Relaxed crystal structures

Dy3Co2Si3 (Cmcm), relaxed in r2SCAN:
{"group": "Cmcm", "cell": {"a": 4.118, "b": 10.289, "c": 13.669}, "sites": [["Dy", "4c", 0, 0.1328, 0.25], ["Dy", "8f", 0, 0.4156, 0.1107], ["Co", "8f", 0, 0.2891, 0.5831], ["Si", "4c", 0, 0.8265, 0.25], ["Si", "8f", 0, 0.1214, 0.0396]]}

Y3Sc2Rh3 (Cmcm), relaxed in r2SCAN:
{"group": "Cmcm", "cell": {"a": 4.042, "b": 12.156, "c": 14.41}, "sites": [["Y", "4c", 0, 0.1678, 0.25], ["Y", "8f", 0, 0.4495, 0.1212], ["Sc", "8f", 0, 0.2677, 0.5799], ["Rh", "4c", 0, 0.8415, 0.25], ["Rh", "8f", 0, 0.1023, 0.0445]]}

Sc3Rh2Si3 (Cmcm), relaxed in r2SCAN:
{"group": "Cmcm", "cell": {"a": 4.014, "b": 10.232, "c": 12.988}, "sites": [["Sc", "4c", 0, 0.1506, 0.25], ["Sc", "8f", 0, 0.4235, 0.1148], ["Rh", "8f", 0, 0.2846, 0.5839], ["Si", "4c", 0, 0.8431, 0.25], ["Si", "8f", 0, 0.1064, 0.0405]]}
